Relaxed surfaces of Pt18Te17 (Cm)

Miller indices refer to the conventional cell with roughly a = 20.5 Å, b = 11.8 Å, c = 7.1 Å, beta = 108.7°. A slab's termination, or an adsorbate's site, needn't be the most stable one. Unless it was free, the lattice is the bulk crystal's, which may come from another functional.

A (001) slab (36 Pt and 34 Te atoms), relaxed in RPBE with the first 35 atoms held:
70
Lattice="11.8482 0 0 -5.9263 10.2596 0 0 0 25.1056" pbc="T T F"
Pt 1.976 3.439 9.95
Pt 0.008 6.834 9.941
Pt 3.932 6.828 9.95
Pt -3.958 6.894 9.88
Pt -5.885 10.235 9.886
Pt -2.028 10.238 9.88
Pt -1.971 3.428 9.983
Pt 5.906 3.43 9.983
Pt 1.968 10.252 9.983
Te 0.033 2.218 11.188
Te 3.918 2.216 11.2
Te 7.886 2.287 11.236
Te 1.966 5.704 11.24
Te -2.025 5.764 11.192
Te 5.963 5.759 11.2
Te -0.082 9.13 11.192
Te 4.017 9.121 11.188
Te 1.945 1.164 13.865
Te 5.926 1.16 13.879
Te -0.003 4.547 13.882
Te 7.882 4.548 13.879
Te 3.936 4.567 13.911
Te 1.983 7.987 13.882
Te 5.887 7.993 13.865
Te 9.866 1.144 13.984
Te -1.986 7.985 13.99
Pt 3.934 0.044 15.16
Pt 7.89 0.007 15.21
Pt 11.838 0.006 15.207
Pt 1.96 3.417 15.177
Pt 5.917 3.424 15.177
Pt 9.862 3.424 15.21
Pt 0.016 6.83 15.16
Pt 7.852 6.831 15.16
Pt 3.944 6.854 15.177
Te -0.028 2.3 7.074
Te 3.965 2.302 7.08
Te -1.972 5.674 7.084
Te 1.966 5.704 7.123
Te 5.912 5.675 7.08
Te 0.022 9.129 7.084
Te 3.916 9.133 7.074
Te 7.896 2.281 7.192
Te -3.957 9.123 7.246
Pt 5.919 1.144 8.441
Pt 9.868 1.143 8.442
Pt 1.969 1.196 8.383
Pt -0.011 4.555 8.408
Pt 3.949 4.559 8.405
Pt 7.892 4.562 8.441
Pt -1.938 7.957 8.381
Pt 1.973 7.991 8.408
Pt 5.871 7.956 8.383
Pt -1.99 5.73 16.627
Pt -3.946 9.117 16.628
Pt -0.036 9.116 16.627
Pt 3.938 2.291 16.736
Pt 1.973 5.7 16.721
Pt 5.908 5.704 16.736
Pt 0.001 2.293 16.772
Pt 7.875 2.293 16.776
Pt 3.936 9.112 16.772
Te 1.991 1.068 18.007
Te 5.885 1.068 18
Te 9.862 1.147 18.039
Te -0.065 4.634 17.992
Te 3.937 4.566 18.013
Te 7.94 4.629 18
Te 1.877 7.998 17.992
Te 5.993 8.002 18.007

A (001) slab (36 Pt and 34 Te atoms), relaxed in RPBE with the first 35 atoms held:
70
Lattice="11.8482 0 0 -5.9263 10.2596 0 0 0 25.1056" pbc="T T F"
Te -0.028 2.3 5.824
Te 3.965 2.302 5.83
Te -1.972 5.674 5.834
Te 5.912 5.675 5.83
Te 0.022 9.129 5.834
Te 3.916 9.133 5.824
Te 7.896 2.281 5.942
Te 1.966 5.704 5.873
Te -3.957 9.123 5.996
Pt 1.969 1.196 7.133
Pt -1.938 7.957 7.131
Pt 5.871 7.956 7.133
Pt 5.919 1.144 7.191
Pt 9.868 1.143 7.192
Pt -0.011 4.555 7.158
Pt 3.949 4.559 7.155
Pt 7.892 4.562 7.191
Pt 1.973 7.991 7.158
Pt -3.958 6.894 8.63
Pt -5.885 10.235 8.636
Pt -2.028 10.238 8.63
Pt -1.971 3.428 8.733
Pt 1.976 3.439 8.7
Pt 5.906 3.43 8.733
Pt 0.008 6.834 8.691
Pt 3.932 6.828 8.7
Pt 1.968 10.252 8.733
Te 0.033 2.218 9.938
Te 3.918 2.216 9.95
Te -2.025 5.764 9.942
Te 5.963 5.759 9.95
Te -0.082 9.13 9.942
Te 4.017 9.121 9.938
Te 7.886 2.287 9.986
Te 1.966 5.704 9.99
Te 1.936 1.188 13.08
Te 5.936 1.178 13.07
Te 0.006 4.533 13.072
Te 7.871 4.53 13.07
Te 3.935 4.567 13.13
Te 1.999 7.987 13.072
Te 5.862 7.989 13.08
Te 9.859 1.148 13.171
Te -1.98 7.982 13.306
Pt 7.899 0.01 14.436
Pt 11.818 0.017 14.435
Pt 3.935 0.087 14.378
Pt 1.957 3.427 14.431
Pt 5.913 3.426 14.429
Pt 9.864 3.414 14.436
Pt 0.061 6.804 14.391
Pt 7.815 6.808 14.378
Pt 3.933 6.851 14.431
Pt -1.988 5.737 15.828
Pt -3.947 9.117 15.824
Pt -0.04 9.112 15.828
Pt -0.001 2.296 16.004
Pt 3.934 2.303 15.98
Pt 7.877 2.292 15.997
Pt 1.981 5.695 15.985
Pt 5.896 5.701 15.98
Pt 3.933 9.112 16.004
Te 1.985 1.057 17.229
Te 5.887 1.058 17.215
Te -0.081 4.637 17.223
Te 7.95 4.632 17.215
Te 1.866 8.01 17.223
Te 6 8.012 17.229
Te 9.861 1.147 17.262
Te 3.941 4.564 17.28

A (001) slab (36 Pt and 34 Te atoms), relaxed in RPBE with the first 35 atoms held:
70
Lattice="11.8482 0 0 -5.9263 10.2596 0 0 0 25.1056" pbc="T T F"
Te 1.991 1.068 5.849
Te 9.862 1.147 5.817
Te 3.937 4.566 5.842
Te 5.993 8.002 5.849
Te 5.885 1.068 5.856
Te -0.065 4.634 5.864
Te 7.94 4.629 5.856
Te 1.877 7.998 5.864
Pt 0.001 2.293 7.084
Pt 3.938 2.291 7.12
Pt 7.875 2.293 7.08
Pt 1.973 5.7 7.135
Pt 5.908 5.704 7.12
Pt 3.936 9.112 7.084
Pt -1.99 5.73 7.229
Pt -3.946 9.117 7.228
Pt -0.036 9.116 7.229
Pt 7.89 0.007 8.646
Pt 11.838 0.006 8.649
Pt 9.862 3.424 8.646
Pt 3.934 0.044 8.695
Pt 1.96 3.417 8.679
Pt 5.917 3.424 8.679
Pt 0.016 6.83 8.696
Pt 7.852 6.831 8.695
Pt 3.944 6.854 8.679
Te 9.866 1.144 9.871
Te 3.936 4.567 9.944
Te -1.986 7.985 9.866
Te 1.945 1.164 9.99
Te 5.926 1.16 9.976
Te -0.003 4.547 9.974
Te 7.882 4.548 9.976
Te 1.983 7.987 9.974
Te 5.887 7.993 9.99
Te 0.034 2.21 13.14
Te 3.93 2.207 13.121
Te 7.888 2.286 13.109
Te 1.976 5.698 13.056
Te -2.031 5.755 13.128
Te 5.976 5.753 13.121
Te -0.077 9.139 13.128
Te 4.025 9.125 13.14
Pt -1.966 3.423 14.375
Pt 1.985 3.44 14.387
Pt 5.909 3.428 14.383
Pt 0.019 6.828 14.381
Pt 3.936 6.82 14.387
Pt 1.974 10.25 14.375
Pt 3.942 0 14.524
Pt -3.954 6.846 14.524
Pt -5.911 10.251 14.522
Pt 9.858 1.149 15.932
Pt 5.946 1.152 15.938
Pt 7.899 4.535 15.938
Pt 0.001 4.554 15.925
Pt 3.95 4.559 15.94
Pt 1.979 7.981 15.925
Pt 1.974 1.215 15.977
Pt -1.913 7.943 15.965
Pt 5.857 7.942 15.977
Te -3.948 9.118 17.059
Te 7.906 2.276 17.215
Te 1.97 5.702 17.219
Te -0.024 2.312 17.282
Te 3.976 2.309 17.276
Te -1.955 5.662 17.267
Te 5.911 5.662 17.276
Te 0.041 9.12 17.267
Te 3.908 9.124 17.282

A (001) slab with H added as an adsorbate (1 H, 36 Pt and 34 Te atoms), relaxed in RPBE with the first 35 atoms held:
71
Lattice="5.9219 10.2596 0 -11.8482 0 0 0 0 25.1056" pbc="T T F"
Te -7.883 2.302 5.83
Te -0.028 2.3 5.824
Te -5.936 5.675 5.83
Te -1.972 5.674 5.834
Te 0.022 9.129 5.834
Te 3.916 9.133 5.824
Te -3.952 2.281 5.942
Te 1.966 5.704 5.873
Te -3.957 9.123 5.996
Pt -9.879 1.196 7.133
Pt -5.977 7.956 7.133
Pt -1.938 7.957 7.131
Pt -5.929 1.144 7.191
Pt -1.98 1.143 7.192
Pt -7.899 4.559 7.155
Pt -3.956 4.562 7.191
Pt -0.011 4.555 7.158
Pt 1.973 7.991 7.158
Pt -3.958 6.894 8.63
Pt -5.885 10.235 8.636
Pt -2.028 10.238 8.63
Pt -5.942 3.43 8.733
Pt -1.971 3.428 8.733
Pt 1.976 3.439 8.7
Pt 0.008 6.834 8.691
Pt 3.932 6.828 8.7
Pt 1.968 10.252 8.733
Te -7.93 2.216 9.95
Te 0.033 2.218 9.938
Te -5.886 5.759 9.95
Te -2.025 5.764 9.942
Te -0.082 9.13 9.942
Te 4.017 9.121 9.938
Te -3.962 2.287 9.986
Te 1.966 5.704 9.99
Te -3.972 4.551 13.045
Te -9.901 1.165 13.085
Te -5.909 1.167 13.078
Te -0.002 4.541 13.071
Te -7.91 4.562 13.101
Te -5.96 7.973 13.062
Te -1.935 7.993 13.069
Te 2.002 7.986 13.079
Te -1.969 1.153 13.193
Pt -7.908 0.016 14.349
Pt -3.948 6.84 14.348
Pt -3.933 0.011 14.436
Pt -5.93 3.436 14.404
Pt -1.997 3.436 14.437
Pt 1.956 3.421 14.407
Pt -7.898 6.839 14.409
Pt 0.013 6.829 14.355
Pt 5.912 10.246 14.441
Pt -0.018 9.114 15.822
Pt -7.905 2.272 15.93
Pt -5.915 5.717 15.947
Pt 1.96 5.71 15.939
Pt -1.976 5.767 15.915
H -3.082 7.416 15.857
Pt -3.903 9.1 15.926
Pt -3.974 2.297 15.992
Pt -0.011 2.288 15.979
Pt 3.944 9.097 16.001
Te -9.865 1.085 17.227
Te -5.964 1.058 17.207
Te -7.901 4.562 17.194
Te -3.914 4.61 17.24
Te -0.057 4.616 17.221
Te 1.873 7.997 17.219
Te -1.991 1.138 17.254
Te -5.875 7.997 17.268

A (001) slab with H added as an adsorbate (1 H, 36 Pt and 34 Te atoms), relaxed in RPBE with the first 35 atoms held:
71
Lattice="5.9219 10.2596 0 -11.8482 0 0 0 0 25.1056" pbc="T T F"
Te -9.857 1.068 5.849
Te -1.986 1.147 5.817
Te -7.911 4.566 5.842
Te -5.855 8.002 5.849
Te -5.963 1.068 5.856
Te -3.908 4.629 5.856
Te -0.065 4.634 5.864
Te 1.877 7.998 5.864
Pt -7.91 2.291 7.12
Pt -3.973 2.293 7.08
Pt 0.001 2.293 7.084
Pt -5.94 5.704 7.12
Pt 1.973 5.7 7.135
Pt 3.936 9.112 7.084
Pt -1.99 5.73 7.229
Pt -3.946 9.117 7.228
Pt -0.036 9.116 7.229
Pt -3.958 0.007 8.646
Pt -0.01 0.006 8.649
Pt -1.986 3.424 8.646
Pt -7.914 0.044 8.695
Pt -5.931 3.424 8.679
Pt 1.96 3.417 8.679
Pt -3.996 6.831 8.695
Pt 0.016 6.83 8.696
Pt 3.944 6.854 8.679
Te -1.982 1.144 9.871
Te -7.912 4.567 9.944
Te -1.986 7.985 9.866
Te -9.903 1.164 9.99
Te -5.922 1.16 9.976
Te -3.967 4.548 9.976
Te -0.003 4.547 9.974
Te -5.961 7.993 9.99
Te 1.983 7.987 9.974
Te -7.93 2.223 13.077
Te 0.014 2.227 13.103
Te -3.975 2.282 13.098
Te -5.894 5.748 13.109
Te -2.036 5.749 13.125
Te 1.964 5.681 13.108
Te -0.064 9.115 13.131
Te 3.994 9.102 13.138
Pt -9.878 3.395 14.41
Pt -5.966 3.415 14.368
Pt -1.97 3.41 14.365
Pt -7.905 6.813 14.42
Pt -0.013 6.817 14.418
Pt -5.892 10.216 14.425
Pt -2.034 10.217 14.415
Pt 1.965 10.253 14.389
H -9.857 0.103 14.494
Pt -3.971 6.821 14.516
Pt -5.952 1.138 15.915
Pt -1.968 1.138 15.921
Pt -3.965 4.511 15.917
Pt -0.007 4.525 15.945
Pt 1.968 7.977 15.939
Pt -9.889 1.126 15.994
Pt -7.916 4.531 15.957
Pt -5.954 7.959 15.994
Pt -1.976 7.957 15.98
Te -3.961 2.242 17.164
Te -1.98 5.652 17.248
Te 1.958 5.686 17.222
Te -7.901 2.278 17.298
Te -0.016 2.281 17.311
Te -5.941 5.654 17.258
Te -3.961 9.066 17.265
Te 0.007 9.111 17.252
Te 3.916 9.115 17.275

A (001) slab with H added as an adsorbate (1 H, 36 Pt and 34 Te atoms), relaxed in RPBE with the first 35 atoms held:
71
Lattice="5.9219 10.2596 0 -11.8482 0 0 0 0 25.1056" pbc="T T F"
Te -7.883 2.302 5.83
Te -0.028 2.3 5.824
Te -5.936 5.675 5.83
Te -1.972 5.674 5.834
Te 0.022 9.129 5.834
Te 3.916 9.133 5.824
Te -3.952 2.281 5.942
Te 1.966 5.704 5.873
Te -3.957 9.123 5.996
Pt -9.879 1.196 7.133
Pt -5.977 7.956 7.133
Pt -1.938 7.957 7.131
Pt -5.929 1.144 7.191
Pt -1.98 1.143 7.192
Pt -7.899 4.559 7.155
Pt -3.956 4.562 7.191
Pt -0.011 4.555 7.158
Pt 1.973 7.991 7.158
Pt -3.958 6.894 8.63
Pt -5.885 10.235 8.636
Pt -2.028 10.238 8.63
Pt -5.942 3.43 8.733
Pt -1.971 3.428 8.733
Pt 1.976 3.439 8.7
Pt 0.008 6.834 8.691
Pt 3.932 6.828 8.7
Pt 1.968 10.252 8.733
Te -7.93 2.216 9.95
Te 0.033 2.218 9.938
Te -5.886 5.759 9.95
Te -2.025 5.764 9.942
Te -0.082 9.13 9.942
Te 4.017 9.121 9.938
Te -3.962 2.287 9.986
Te 1.966 5.704 9.99
Te -9.937 1.196 13.103
Te -5.944 1.176 13.084
Te -7.94 4.583 13.112
Te -3.991 4.558 13.084
Te -0.021 4.57 13.059
Te -6.006 8.007 13.103
Te -2.037 8.014 13.087
Te 1.954 7.992 13.059
Te -2.038 1.176 13.202
Pt -7.935 0.038 14.361
Pt -0.073 0.042 14.444
Pt -5.96 3.44 14.42
Pt 1.93 3.459 14.419
Pt -4.002 6.852 14.361
Pt -0.039 6.862 14.363
Pt 3.892 6.858 14.419
Pt -1.993 3.459 14.452
Pt 1.93 10.255 14.452
Pt -3.997 9.146 15.821
Pt -7.949 2.289 15.945
Pt -5.958 5.738 15.945
Pt -2.015 5.794 15.937
H -0.938 7.381 15.881
Pt -0.103 9.107 15.937
Pt -3.985 2.3 15.981
Pt -0.02 2.322 16.011
Pt 1.915 5.733 15.965
Pt 3.902 9.116 16.011
Te -9.884 1.075 17.242
Te -5.982 1.099 17.216
Te -7.94 4.583 17.205
Te -3.943 4.63 17.216
Te -5.874 8.021 17.242
Te -2.006 1.158 17.262
Te -0.084 4.628 17.271
Te 1.873 8.017 17.271

A (001) slab with H added as an adsorbate (1 H, 36 Pt and 34 Te atoms), relaxed in RPBE with the first 35 atoms held:
71
Lattice="5.9219 10.2596 0 -11.8482 0 0 0 0 25.1056" pbc="T T F"
Te -9.857 1.068 5.849
Te -1.986 1.147 5.817
Te -7.911 4.566 5.842
Te -5.855 8.002 5.849
Te -5.963 1.068 5.856
Te -3.908 4.629 5.856
Te -0.065 4.634 5.864
Te 1.877 7.998 5.864
Pt -7.91 2.291 7.12
Pt -3.973 2.293 7.08
Pt 0.001 2.293 7.084
Pt -5.94 5.704 7.12
Pt 1.973 5.7 7.135
Pt 3.936 9.112 7.084
Pt -1.99 5.73 7.229
Pt -3.946 9.117 7.228
Pt -0.036 9.116 7.229
Pt -3.958 0.007 8.646
Pt -0.01 0.006 8.649
Pt -1.986 3.424 8.646
Pt -7.914 0.044 8.695
Pt -5.931 3.424 8.679
Pt 1.96 3.417 8.679
Pt -3.996 6.831 8.695
Pt 0.016 6.83 8.696
Pt 3.944 6.854 8.679
Te -1.982 1.144 9.871
Te -7.912 4.567 9.944
Te -1.986 7.985 9.866
Te -9.903 1.164 9.99
Te -5.922 1.16 9.976
Te -3.967 4.548 9.976
Te -0.003 4.547 9.974
Te -5.961 7.993 9.99
Te 1.983 7.987 9.974
Te 1.982 5.695 13.043
Te -7.918 2.215 13.083
Te 0.018 2.232 13.093
Te -3.965 2.289 13.078
Te -5.879 5.749 13.083
Te -2.021 5.758 13.098
Te -0.075 9.13 13.098
Te 3.998 9.127 13.093
H -4.685 9.543 13.622
Pt -1.969 3.426 14.346
Pt 1.971 10.251 14.346
Pt -5.946 3.432 14.357
Pt 1.973 3.424 14.358
Pt 0.018 6.828 14.357
Pt 3.944 6.839 14.358
Pt -5.871 10.228 14.433
Pt -3.949 6.854 14.465
Pt -1.988 10.251 14.465
Pt -5.923 1.149 15.903
Pt -9.851 1.184 15.948
Pt -2.033 1.173 15.917
Pt -7.914 4.568 15.906
Pt -3.958 4.554 15.903
Pt -0.005 4.551 15.904
Pt -5.953 7.937 15.948
Pt -1.924 7.95 15.934
Pt 1.979 7.988 15.904
Te -3.938 9.112 17.104
Te -7.875 2.314 17.239
Te -4.03 2.326 17.212
Te -0.036 2.277 17.204
Te -5.943 5.662 17.239
Te -1.956 5.671 17.24
Te 1.96 5.708 17.198
Te 0.033 9.117 17.24
Te 3.932 9.152 17.204

A (001) slab with O2H added as an adsorbate (1 H, 2 O, 36 Pt and 34 Te atoms), relaxed in RPBE with the first 35 atoms held:
73
Lattice="5.9219 10.2596 0 -11.8482 0 0 0 0 25.1056" pbc="T T F"
Te -7.883 2.302 5.83
Te -0.028 2.3 5.824
Te -5.936 5.675 5.83
Te -1.972 5.674 5.834
Te 0.022 9.129 5.834
Te 3.916 9.133 5.824
Te -3.952 2.281 5.942
Te 1.966 5.704 5.873
Te -3.957 9.123 5.996
Pt -9.879 1.196 7.133
Pt -5.977 7.956 7.133
Pt -1.938 7.957 7.131
Pt -5.929 1.144 7.191
Pt -1.98 1.143 7.192
Pt -7.899 4.559 7.155
Pt -3.956 4.562 7.191
Pt -0.011 4.555 7.158
Pt 1.973 7.991 7.158
Pt -3.958 6.894 8.63
Pt -5.885 10.235 8.636
Pt -2.028 10.238 8.63
Pt -5.942 3.43 8.733
Pt -1.971 3.428 8.733
Pt 1.976 3.439 8.7
Pt 0.008 6.834 8.691
Pt 3.932 6.828 8.7
Pt 1.968 10.252 8.733
Te -7.93 2.216 9.95
Te 0.033 2.218 9.938
Te -5.886 5.759 9.95
Te -2.025 5.764 9.942
Te -0.082 9.13 9.942
Te 4.017 9.121 9.938
Te -3.962 2.287 9.986
Te 1.966 5.704 9.99
Te -9.927 1.191 13.101
Te -5.895 1.177 13.083
Te -3.965 4.53 13.089
Te -0.008 4.529 13.09
Te -7.912 4.576 13.13
Te -5.986 8.011 13.101
Te 2 8.016 13.086
Te -1.991 1.158 13.227
Te -1.98 7.989 13.236
Pt -7.912 0.089 14.345
Pt -5.935 3.429 14.43
Pt 1.955 3.438 14.436
Pt -4.024 6.82 14.353
Pt 0.057 6.813 14.354
Pt 3.928 6.864 14.433
Pt -11.836 0.002 14.488
Pt -1.984 3.474 14.493
Pt 1.93 10.253 14.495
Pt -1.979 5.802 15.879
Pt -3.9 9.105 15.867
Pt -0.084 9.091 15.869
Pt -7.915 2.294 15.974
Pt -3.975 2.302 16.017
Pt 0.004 2.307 16.022
Pt -5.947 5.714 15.965
Pt 1.965 5.715 15.984
Pt 3.933 9.118 16.023
O -1.961 8.007 16.815
Te -9.867 1.079 17.239
Te -5.957 1.073 17.214
Te -3.909 4.637 17.213
Te -0.071 4.634 17.233
Te -5.859 8.013 17.233
Te 1.879 8.021 17.227
Te -1.987 1.157 17.28
Te -7.911 4.571 17.259
O -1.838 8.078 18.295
H -2.679 7.655 18.561

A (001) slab with O2H added as an adsorbate (1 H, 2 O, 36 Pt and 34 Te atoms), relaxed in RPBE with the first 35 atoms held:
73
Lattice="5.9219 10.2596 0 -11.8482 0 0 0 0 25.1056" pbc="T T F"
Te -9.857 1.068 5.849
Te -1.986 1.147 5.817
Te -7.911 4.566 5.842
Te -5.855 8.002 5.849
Te -5.963 1.068 5.856
Te -3.908 4.629 5.856
Te -0.065 4.634 5.864
Te 1.877 7.998 5.864
Pt -7.91 2.291 7.12
Pt -3.973 2.293 7.08
Pt 0.001 2.293 7.084
Pt -5.94 5.704 7.12
Pt 1.973 5.7 7.135
Pt 3.936 9.112 7.084
Pt -1.99 5.73 7.229
Pt -3.946 9.117 7.228
Pt -0.036 9.116 7.229
Pt -3.958 0.007 8.646
Pt -0.01 0.006 8.649
Pt -1.986 3.424 8.646
Pt -7.914 0.044 8.695
Pt -5.931 3.424 8.679
Pt 1.96 3.417 8.679
Pt -3.996 6.831 8.695
Pt 0.016 6.83 8.696
Pt 3.944 6.854 8.679
Te -1.982 1.144 9.871
Te -7.912 4.567 9.944
Te -1.986 7.985 9.866
Te -9.903 1.164 9.99
Te -5.922 1.16 9.976
Te -3.967 4.548 9.976
Te -0.003 4.547 9.974
Te -5.961 7.993 9.99
Te 1.983 7.987 9.974
Te 1.951 5.69 13.009
Te -7.928 2.219 13.111
Te 0.007 2.219 13.135
Te -3.976 2.284 13.084
Te -5.896 5.743 13.114
Te -2.042 5.738 13.124
Te -0.078 9.142 13.125
Te 4 9.128 13.137
Pt -5.95 3.425 14.386
Pt -1.989 3.417 14.385
Pt 1.966 3.446 14.366
Pt 0.01 6.821 14.358
Pt 3.901 6.811 14.358
Pt 1.961 10.254 14.385
Pt -7.912 0.009 14.489
Pt -0.007 0 14.498
Pt -3.969 6.833 14.49
Pt -5.921 1.148 15.947
Pt -3.967 4.538 15.949
Pt -7.915 4.559 15.932
Pt -0.013 4.555 15.92
Pt 1.961 7.976 15.921
Pt -2.002 1.144 15.95
Pt -9.883 1.264 15.98
Pt -6.054 7.911 15.957
Pt -1.884 7.922 15.953
Te -3.979 9.106 16.808
Te -3.961 2.276 17.216
Te 1.956 5.699 17.219
Te -7.874 2.324 17.29
Te -0.048 2.327 17.302
Te -5.963 5.65 17.289
Te -1.965 5.651 17.278
Te 0.039 9.12 17.279
Te 3.876 9.117 17.297
O -4.247 8.907 18.95
O -3.132 9.485 19.69
H -9.442 0.078 19.972
